Relaxed structures: Fm-3m MgS(100) on P4/nmm ThOS(001)

5 cells of MgS(100) on 4 of ThOS(001), with [031] along [100]; the film is strained by −3.1% and −3.1% in the plane and +2.2% along its normal. The learned potential PET-MAD placed the film on the substrate, for up to three pairs of terminations. DFT then relaxed up to 6 Å on each side of the interface, with the rest of the substrate held and the rest of the film rigid, and the same atoms of each slab alone.

The interface (35 Mg, 32 O, 67 S and 32 Th atoms), relaxed in r2SCAN+rVV10:
166
Lattice="7.9338 0 0 0 7.9338 0 0 0 57.6" pbc="T T F"
S 1.977 0.004 6.661
S 5.944 0.004 6.661
S 1.977 3.97 6.661
S 5.944 3.97 6.661
Th 3.966 1.981 7.79
Th 7.933 1.981 7.79
Th 3.966 5.948 7.79
Th 7.933 5.948 7.79
O 0.002 0 9.12
O 3.969 0 9.12
O 1.986 1.984 9.122
O 5.952 1.984 9.122
O 0.002 3.967 9.12
O 3.969 3.967 9.12
O 1.986 5.951 9.122
O 5.952 5.951 9.122
Th 1.984 0.002 10.462
Th 5.951 0.002 10.462
Th 1.984 3.968 10.462
Th 5.951 3.968 10.462
S 0 1.983 11.548
S 3.967 1.983 11.548
S 0 5.95 11.548
S 3.967 5.95 11.548
S 1.983 0 13.425
S 5.95 0 13.425
S 1.983 3.967 13.425
S 5.95 3.967 13.425
Th 0 1.983 14.512
Th 3.967 1.983 14.512
Th 0 5.95 14.512
Th 3.967 5.95 14.512
O 0 0 15.863
O 3.967 0 15.863
O 1.983 1.983 15.863
O 5.95 1.983 15.863
O 0 3.967 15.863
O 3.967 3.967 15.863
O 1.983 5.95 15.863
O 5.95 5.95 15.863
Th 1.983 0 17.214
Th 5.95 0 17.214
Th 1.983 3.967 17.214
Th 5.95 3.967 17.214
S 0 1.983 18.301
S 3.967 1.983 18.301
S 0 5.95 18.301
S 3.967 5.95 18.301
S 1.983 0 20.178
S 5.95 0 20.178
S 1.983 3.967 20.178
S 5.95 3.967 20.178
Th 0 1.983 21.265
Th 3.967 1.983 21.265
Th 0 5.95 21.265
Th 3.967 5.95 21.265
O 0 0 22.616
O 3.967 0 22.616
O 1.983 1.983 22.616
O 5.95 1.983 22.616
O 0 3.967 22.616
O 3.967 3.967 22.616
O 1.983 5.95 22.616
O 5.95 5.95 22.616
Th 1.983 0 23.967
Th 5.95 0 23.967
Th 1.983 3.967 23.967
Th 5.95 3.967 23.967
S 0 1.983 25.054
S 3.967 1.983 25.054
S 0 5.95 25.054
S 3.967 5.95 25.054
S 1.983 0 26.931
S 5.95 0 26.931
S 1.983 3.967 26.931
S 5.95 3.967 26.931
Th 0 1.981 28.022
Th 3.965 1.983 28.003
Th 0.003 5.95 28.019
Th 3.967 5.952 28.022
O 0.001 0.003 29.348
O 0 3.958 29.348
O 1.994 5.95 29.349
O 5.948 5.951 29.346
O 3.968 0.02 29.369
O 1.999 1.982 29.368
O 5.931 1.984 29.37
O 3.967 3.952 29.368
Th 5.959 0.007 30.705
Th 1.976 3.958 30.703
Th 5.942 3.975 30.698
Th 1.993 7.927 30.714
S 7.927 1.97 31.806
S 0.011 5.942 31.782
S 3.985 5.961 31.806
S 3.947 1.998 31.933
Mg 3.829 2.019 34.843
S 6.203 1.188 34.929
S 1.453 2.857 34.94
S 2.983 7.577 34.898
S 4.652 4.392 34.96
S 7.78 5.988 35.137
Mg 0.633 0.446 35.182
Mg 7.014 3.598 35.206
Mg 2.239 5.213 35.199
Mg 5.392 6.763 35.186
Mg 6.178 1.216 37.64
S 3.824 2.015 37.643
Mg 1.472 2.823 37.639
Mg 4.624 4.373 37.638
Mg 3.018 7.601 37.645
S 0.643 0.455 37.709
S 7.006 3.584 37.721
S 2.255 5.206 37.717
Mg 7.785 5.989 37.679
S 5.383 6.775 37.712
Mg 0.649 0.433 40.331
S 6.203 1.227 40.331
Mg 3.823 2.02 40.331
S 1.443 2.813 40.331
Mg 6.997 3.607 40.331
S 4.616 4.4 40.331
Mg 2.236 5.194 40.331
S 7.79 5.987 40.331
Mg 5.41 6.78 40.331
S 3.03 7.574 40.331
S 0.649 0.433 42.977
Mg 6.203 1.227 42.977
S 3.823 2.02 42.977
Mg 1.443 2.813 42.977
S 6.997 3.607 42.977
Mg 4.616 4.4 42.977
S 2.236 5.194 42.977
Mg 7.79 5.987 42.977
S 5.41 6.78 42.977
Mg 3.03 7.574 42.977
Mg 0.649 0.433 45.623
S 6.203 1.227 45.623
Mg 3.823 2.02 45.623
S 1.443 2.813 45.623
Mg 6.997 3.607 45.623
S 4.616 4.4 45.623
Mg 2.236 5.194 45.623
S 7.79 5.987 45.623
Mg 5.41 6.78 45.623
S 3.03 7.574 45.623
S 0.649 0.43 48.234
S 3.823 2.017 48.234
S 6.996 3.604 48.234
S 2.236 5.191 48.234
S 5.409 6.777 48.234
Mg 6.202 1.224 48.327
Mg 1.442 2.811 48.327
Mg 4.615 4.398 48.327
Mg 7.789 5.984 48.327
Mg 3.029 7.571 48.327
Mg 0.648 0.43 50.778
Mg 3.822 2.017 50.778
Mg 6.995 3.603 50.778
Mg 2.235 5.19 50.778
Mg 5.409 6.777 50.778
S 6.203 1.222 50.98
S 1.443 2.809 50.98
S 4.617 4.395 50.98
S 7.79 5.982 50.98
S 3.03 7.569 50.98

The strained slab of Fm-3m MgS(100) alone (35 Mg and 35 S atoms), relaxed in r2SCAN+rVV10:
70
Lattice="7.9338 0 0 0 7.9338 0 0 0 30.24" pbc="T T F"
S 6.208 1.226 7.107
S 1.447 2.813 7.107
S 4.621 4.4 7.107
S 7.795 5.986 7.107
S 3.034 7.573 7.107
Mg 0.654 0.433 7.309
Mg 3.827 2.019 7.309
Mg 7.001 3.606 7.309
Mg 2.241 5.193 7.309
Mg 5.414 6.78 7.309
S 0.654 0.433 9.847
Mg 6.208 1.227 9.778
S 3.828 2.02 9.847
Mg 1.448 2.813 9.778
S 7.001 3.607 9.847
Mg 4.621 4.4 9.778
S 2.241 5.194 9.847
Mg 7.795 5.987 9.778
S 5.415 6.78 9.847
Mg 3.034 7.574 9.778
Mg 0.655 0.435 12.474
S 6.208 1.228 12.474
Mg 3.828 2.021 12.474
S 1.448 2.815 12.474
Mg 7.002 3.608 12.474
S 4.622 4.402 12.474
Mg 2.242 5.195 12.474
S 7.795 5.988 12.474
Mg 5.415 6.782 12.474
S 3.035 7.575 12.474
S 0.655 0.435 15.12
Mg 6.208 1.228 15.12
S 3.828 2.021 15.12
Mg 1.448 2.815 15.12
S 7.002 3.608 15.12
Mg 4.622 4.402 15.12
S 2.242 5.195 15.12
Mg 7.795 5.988 15.12
S 5.415 6.782 15.12
Mg 3.035 7.575 15.12
Mg 0.655 0.435 17.766
S 6.208 1.228 17.766
Mg 3.828 2.021 17.766
S 1.448 2.815 17.766
Mg 7.002 3.608 17.766
S 4.622 4.402 17.766
Mg 2.242 5.195 17.766
S 7.795 5.988 17.766
Mg 5.415 6.782 17.766
S 3.035 7.575 17.766
S 0.654 0.432 20.377
S 3.828 2.018 20.377
S 7.001 3.605 20.377
S 2.241 5.192 20.377
S 5.415 6.779 20.377
Mg 6.207 1.225 20.47
Mg 1.447 2.812 20.47
Mg 4.621 4.399 20.47
Mg 7.794 5.986 20.47
Mg 3.034 7.572 20.47
Mg 0.654 0.431 22.92
Mg 3.827 2.018 22.92
Mg 7.001 3.605 22.92
Mg 2.24 5.191 22.92
Mg 5.414 6.778 22.92
S 6.209 1.223 23.123
S 1.448 2.81 23.123
S 4.622 4.397 23.123
S 7.795 5.984 23.123
S 3.035 7.57 23.123
